Relaxed surfaces of Fe3N10Al7 (R3m)

Miller indices refer to the conventional cell with roughly a = 3.1 Å, c = 74.0 Å. A slab's termination, or an adsorbate's site, needn't be the most stable one. Unless it was free, the lattice is the bulk crystal's, which may come from another functional.

A (0001) slab (14 Al, 6 Fe and 20 N atoms), relaxed in r2SCAN with the first 24 atoms held:
40
Lattice="3.1132 0 0 0 5.3843 0 0 0 37.4866" pbc="T T F"
N 1.557 0.614 12.195
N 0 3.306 12.195
Al 0 1.51 12.781
Al 1.557 4.203 12.781
N 0 1.51 14.681
N 1.557 4.202 14.681
Al 1.557 0.613 15.269
Al 0 3.305 15.269
N 1.557 0.614 17.168
N 0 3.306 17.168
Al 0 1.51 17.757
Al 1.557 4.202 17.757
N 0 1.51 19.656
N 1.557 4.202 19.656
Al 1.557 0.613 20.245
Al 0 3.305 20.245
N 1.557 0.614 22.144
N 0 3.306 22.144
Al 0 1.51 22.733
Al 1.557 4.202 22.733
N 0 1.51 24.633
N 1.557 4.202 24.633
Al 1.557 0.614 25.219
Al 0 3.306 25.219
N 1.557 2.489 7.319
N 0 5.181 7.319
Fe 0 1.556 7.753
Fe 1.557 4.248 7.753
N 0 1.508 9.737
N 1.557 4.2 9.737
Al 1.557 0.611 10.29
Al 0 3.303 10.29
N 1.557 0.623 27.127
N 0 3.315 27.127
Fe 1.557 2.381 27.837
Fe 0 5.073 27.837
N 1.557 2.246 29.815
N 0 4.938 29.815
Fe 0 1.348 30.19
Fe 1.557 4.04 30.19

A (11-20) slab (56 Al, 24 Fe and 80 N atoms), relaxed in r2SCAN:
160
Lattice="5.3843 0 0 1.6844 25.2833 0 0 0 25.0361" pbc="T T F"
N 4.383 4.394 7.024
N 2.794 1.858 7.112
N 0.829 6.86 7.132
N 2.591 9.412 7.094
N 0.832 11.946 7.098
N 2.621 14.448 7.102
N 6.226 16.947 7.103
N 2.635 19.446 7.104
N 6.253 21.963 7.126
N 2.776 24.487 7.079
Fe 2.693 0.02 7.274
Fe 0.664 5.039 7.326
Al 2.442 7.645 7.293
Al 0.981 10.179 7.267
Al 2.457 12.683 7.271
Al 6.379 15.181 7.274
Al 2.468 17.68 7.275
Al 6.401 20.192 7.283
Al 2.482 22.71 7.308
Fe 4.381 2.632 7.383
Fe 1.776 25.174 8.514
N 5.435 1.805 8.636
Fe 1.83 2.467 8.554
Fe 3.552 5.018 8.566
N 3.512 6.995 8.637
Al 5.296 7.561 8.601
N 5.304 9.469 8.61
Al 3.52 10.062 8.572
N 3.517 11.967 8.615
Al 5.298 12.571 8.581
N 5.317 14.473 8.624
Al 3.537 15.073 8.584
N 3.53 16.974 8.626
Al 5.311 17.574 8.584
N 5.331 19.477 8.624
Al 3.55 20.072 8.587
N 3.542 21.975 8.636
Al 5.325 22.571 8.606
N 5.413 24.472 8.626
N 1.797 4.388 8.666
N 2.652 1.81 10.186
Fe 4.452 2.478 10.158
N 4.429 4.411 10.199
Fe 0.823 5.058 10.194
N 0.815 7.048 10.193
Al 2.612 7.6 10.207
N 2.627 9.507 10.177
Al 0.824 10.083 10.193
N 0.814 11.99 10.177
Al 2.615 12.578 10.194
N 2.635 14.485 10.179
Al 6.221 15.078 10.198
N 6.211 16.985 10.181
Al 2.627 17.575 10.2
N 2.646 19.48 10.182
Al 6.231 20.069 10.204
N 6.221 21.97 10.193
Al 2.632 22.561 10.211
N 2.652 24.468 10.16
Fe 4.404 25.165 10.198
N 5.354 1.812 11.719
Fe 1.769 2.448 11.741
N 1.746 4.377 11.737
Fe 3.527 5.038 11.746
N 3.514 7.034 11.746
Al 5.305 7.609 11.742
N 5.309 9.512 11.743
Al 3.515 10.095 11.734
N 3.515 11.996 11.741
Al 5.312 12.582 11.734
N 5.32 14.484 11.742
Al 3.525 15.074 11.735
N 3.526 16.977 11.743
Al 5.321 17.569 11.737
N 5.329 19.47 11.744
Al 3.536 20.066 11.737
N 3.537 21.965 11.745
Al 5.33 22.56 11.741
Fe 1.708 25.163 11.718
N 5.348 24.464 11.751
N 2.662 1.812 13.317
Fe 4.462 2.448 13.296
N 4.438 4.377 13.3
Fe 0.835 5.038 13.29
N 0.822 7.034 13.291
Al 2.613 7.609 13.294
N 2.617 9.512 13.293
Al 0.823 10.095 13.302
N 0.823 11.996 13.295
Al 2.62 12.582 13.302
N 2.628 14.484 13.294
Al 6.217 15.074 13.301
N 6.218 16.977 13.294
Al 2.629 17.569 13.3
N 2.636 19.47 13.292
Al 6.228 20.066 13.299
N 6.229 21.965 13.291
Al 2.638 22.56 13.296
N 2.656 24.464 13.285
Fe 4.4 25.163 13.318
N 1.737 4.411 14.837
Fe 3.516 5.058 14.843
N 3.508 7.048 14.843
Al 5.305 7.6 14.829
Al 3.516 10.082 14.844
Al 5.307 12.578 14.843
Al 3.528 15.078 14.838
Al 5.319 17.575 14.837
Al 3.539 20.069 14.833
N 3.529 21.97 14.844
Al 5.324 22.561 14.826
Fe 1.712 25.165 14.839
N 5.344 1.81 14.85
Fe 1.76 2.478 14.878
N 5.319 9.507 14.859
N 3.506 11.99 14.86
N 5.327 14.485 14.857
N 3.519 16.985 14.855
N 5.338 19.48 14.854
N 5.344 24.468 14.876
N 2.743 1.806 16.4
N 4.489 4.388 16.37
N 0.82 6.995 16.399
Al 2.604 7.561 16.436
N 2.612 9.469 16.426
N 0.825 11.967 16.422
N 2.625 14.473 16.413
N 6.222 16.974 16.41
N 2.639 19.477 16.413
Al 6.242 20.071 16.45
N 6.234 21.975 16.401
Al 2.633 22.571 16.43
N 2.721 24.472 16.411
Fe 4.522 2.466 16.483
Fe 0.86 5.018 16.47
Al 0.828 10.062 16.464
Al 2.606 12.571 16.455
Al 6.229 15.073 16.452
Al 2.619 17.574 16.452
Fe 4.468 25.174 16.522
Fe 1.689 2.631 17.653
Fe 3.357 5.039 17.711
Al 5.134 7.645 17.743
Al 5.174 22.71 17.728
Fe 5.385 0.02 17.762
Al 3.673 10.18 17.769
Al 5.15 12.683 17.765
Al 3.687 15.181 17.762
Al 5.161 17.68 17.761
Al 3.709 20.192 17.754
N 5.485 1.858 17.926
N 3.522 6.86 17.905
N 5.283 9.412 17.942
N 3.525 11.946 17.938
N 5.313 14.448 17.935
N 3.533 16.947 17.933
N 5.327 19.446 17.932
N 3.561 21.963 17.911
N 1.691 4.393 18.011
N 5.468 24.487 17.957

A (10-14) slab (28 Al, 12 Fe and 40 N atoms, net moment 2.5 μB), relaxed in r2SCAN with the first 34 atoms held:
80
Lattice="3.1132 0 0 0 25.5526 0 0 0 25.0954" pbc="T T F"
Al 0 13.856 10.455
N 1.557 19.478 10.537
N 0 11.977 10.73
Fe 0 24.151 10.805
Al 1.557 16.448 10.982
N 0 22.232 11.068
Al 0 8.933 11.175
Fe 1.557 1.296 11.341
N 1.557 14.568 11.256
N 0 7.053 11.451
N 1.557 24.927 11.603
Al 1.557 11.524 11.702
Al 0 4.012 11.896
N 1.557 9.645 11.977
N 0 2.125 12.181
Al 1.557 6.601 12.423
Al 1.557 19.169 12.398
N 1.557 4.721 12.698
N 1.557 17.288 12.674
Fe 0 21.838 12.926
Al 1.557 14.246 13.118
N 0 19.868 13.201
N 1.557 12.367 13.394
Fe 1.557 24.541 13.469
Al 0 16.838 13.646
N 1.557 22.622 13.732
Al 1.557 9.323 13.839
N 0 14.958 13.92
Fe 0 1.685 14.005
N 1.557 7.443 14.114
N 0 25.317 14.267
Al 0 11.914 14.366
Al 1.557 4.401 14.56
N 0 10.035 14.641
Al 1.557 18.211 7.325
N 1.557 16.458 7.38
Fe 0 20.965 7.729
N 0 19.042 7.803
Al 1.557 13.356 8.038
N 1.557 11.596 8.104
Al 0 16.038 8.243
N 1.557 21.767 8.302
Fe 1.557 23.604 8.322
N 0 14.171 8.562
N 1.557 6.677 8.832
Al 1.557 8.443 8.756
Fe 0 0.746 8.914
N 0 24.455 8.851
Al 0 11.15 8.956
N 0 9.264 9.272
N 1.557 1.761 9.389
Al 1.557 3.549 9.485
Al 0 6.239 9.685
Al 0 18.774 9.783
N 0 4.338 9.998
N 0 16.885 10.007
Fe 1.557 21.506 10.232
N 1.557 2.511 14.835
Al 0 6.948 15.051
Al 0 19.736 15.099
N 0 5.083 15.312
N 0 17.812 15.372
N 1.557 20.487 15.737
Fe 1.557 22.312 15.671
Al 0 14.701 15.861
N 0 12.8 16.094
Al 1.557 17.133 16.09
Fe 0 24.968 16.175
N 0 23.158 16.261
N 1.557 15.42 16.497
Fe 1.557 1.998 16.59
Al 0 9.698 16.592
N 1.557 0.307 16.819
N 0 7.786 16.803
Al 1.557 12.117 16.81
N 0 2.647 17.169
Al 0 4.626 17.247
N 1.557 10.411 17.233
Al 1.557 7.057 17.489
N 1.557 5.336 17.871

A (10-11) slab (56 Al, 24 Fe and 80 N atoms), relaxed in r2SCAN with the first 64 atoms held:
160
Lattice="6.2195 0 0 1.4582 25.2974 0 0 0 24.6879" pbc="T T F"
Fe 1.504 5.206 10.333
Fe 4.614 5.206 10.333
N 1.493 7.194 10.26
N 4.603 7.194 10.26
Al 3.049 22.715 10.643
Al 6.158 22.715 10.643
N 3.056 24.622 10.583
N 6.166 24.622 10.583
N 3.048 19.643 10.745
N 6.158 19.643 10.745
Al 3.048 17.744 10.808
Al 6.158 17.744 10.808
N 3.048 14.67 10.911
N 6.158 14.67 10.911
Al 3.048 12.771 10.974
Al 6.158 12.771 10.974
Al 3.048 7.798 11.139
Al 6.157 7.798 11.139
N 3.049 9.699 11.077
N 6.158 9.699 11.077
Fe 3.105 0.053 11.431
Fe 6.215 0.053 11.431
N 3.089 1.99 11.357
N 6.199 1.99 11.357
Fe 1.529 2.672 12.231
Fe 4.638 2.672 12.231
N 1.514 4.607 12.157
N 4.623 4.607 12.157
Al 3.045 20.291 12.52
Al 6.155 20.291 12.52
N 3.045 22.189 12.457
N 6.155 22.189 12.457
N 3.045 17.216 12.623
N 6.155 17.216 12.623
Al 3.045 15.317 12.686
Al 6.155 15.317 12.686
N 3.045 12.243 12.789
N 6.155 12.243 12.789
Al 3.045 10.344 12.852
Al 6.155 10.344 12.852
Fe 3.056 5.295 13.027
Fe 6.165 5.295 13.027
N 3.044 7.284 12.954
N 6.154 7.284 12.954
Al 1.49 22.805 13.336
Al 4.6 22.805 13.336
N 1.498 24.712 13.277
N 4.608 24.712 13.277
N 1.49 19.733 13.438
N 4.6 19.733 13.438
Al 1.49 17.834 13.501
Al 4.599 17.834 13.501
N 1.49 14.759 13.604
N 4.6 14.759 13.604
Al 1.49 12.861 13.667
Al 4.599 12.861 13.667
Al 1.489 7.888 13.833
Al 4.599 7.888 13.833
N 1.49 9.788 13.77
N 4.6 9.788 13.77
Fe 1.547 0.142 14.125
Fe 4.657 0.142 14.125
N 1.531 2.08 14.051
N 4.641 2.08 14.051
N 3.045 22.095 7.22
N 6.155 22.095 7.22
N 3.047 17.033 7.322
N 6.157 17.033 7.322
Al 3.047 20.351 7.426
Al 6.157 20.351 7.426
N 3.048 12.027 7.487
N 6.157 12.027 7.487
N 3.051 7.03 7.623
N 6.161 7.03 7.623
Al 3.048 15.293 7.568
Al 6.157 15.293 7.568
Al 3.048 10.285 7.726
Al 6.157 10.285 7.726
Fe 2.933 5.265 7.887
Fe 6.042 5.265 7.887
Al 1.49 22.739 7.917
Al 4.6 22.739 7.917
Al 1.493 17.666 8.041
Al 4.602 17.666 8.041
N 1.492 19.573 8.046
N 4.602 19.573 8.046
Al 1.493 12.652 8.218
Al 4.603 12.652 8.218
N 1.493 14.556 8.218
N 4.603 14.556 8.218
N 1.469 24.664 8.169
N 4.579 24.664 8.169
Al 1.493 7.631 8.394
Al 4.602 7.631 8.394
N 1.493 9.547 8.374
N 4.602 9.547 8.374
N 1.462 1.768 8.755
N 4.571 1.768 8.755
Fe 3.024 25.283 8.798
Fe 6.133 25.283 8.798
Fe 3.042 2.484 9.488
Fe 6.151 2.484 9.488
N 3.052 4.398 9.51
N 6.162 4.398 9.51
N 1.494 22.116 9.814
N 4.603 22.116 9.814
Al 1.493 20.237 9.87
Al 4.603 20.237 9.87
Al 1.493 15.254 10.033
Al 4.603 15.254 10.033
N 1.493 17.139 9.951
N 4.603 17.139 9.951
N 1.493 12.154 10.117
N 4.603 12.154 10.117
Al 1.493 10.267 10.197
Al 4.603 10.267 10.197
N 3.07 4.676 14.811
N 6.18 4.676 14.811
Fe 3.086 2.78 14.946
Fe 6.196 2.78 14.946
N 1.507 22.26 15.182
N 4.616 22.26 15.182
Al 1.497 20.339 15.281
Al 4.607 20.339 15.281
N 1.493 17.285 15.358
N 4.603 17.285 15.358
N 1.491 12.304 15.518
N 4.601 12.304 15.518
Al 1.492 15.373 15.46
Al 4.601 15.373 15.46
Al 1.491 10.399 15.627
Al 4.601 10.399 15.627
N 1.491 7.324 15.69
N 4.601 7.324 15.69
Fe 1.498 5.305 15.753
Fe 4.607 5.305 15.753
Al 3.063 22.976 15.792
Al 6.173 22.976 15.792
Al 3.048 18.046 15.962
Al 6.158 18.046 15.962
Al 3.046 13.066 16.125
Al 6.156 13.066 16.125
N 3.052 19.809 16.084
N 6.161 19.809 16.084
N 3.109 24.733 16.118
N 6.218 24.733 16.118
Al 3.046 8.093 16.282
Al 6.156 8.093 16.282
N 3.046 14.824 16.251
N 6.156 14.824 16.251
N 3.046 9.851 16.417
N 6.156 9.851 16.417
Fe 0.094 0.374 16.623
Fe 3.204 0.374 16.623
N 3.132 2.233 16.852
N 6.242 2.233 16.852
N 1.526 4.667 17.373
N 4.636 4.667 17.373
Fe 1.571 2.999 17.532
Fe 4.681 2.999 17.532
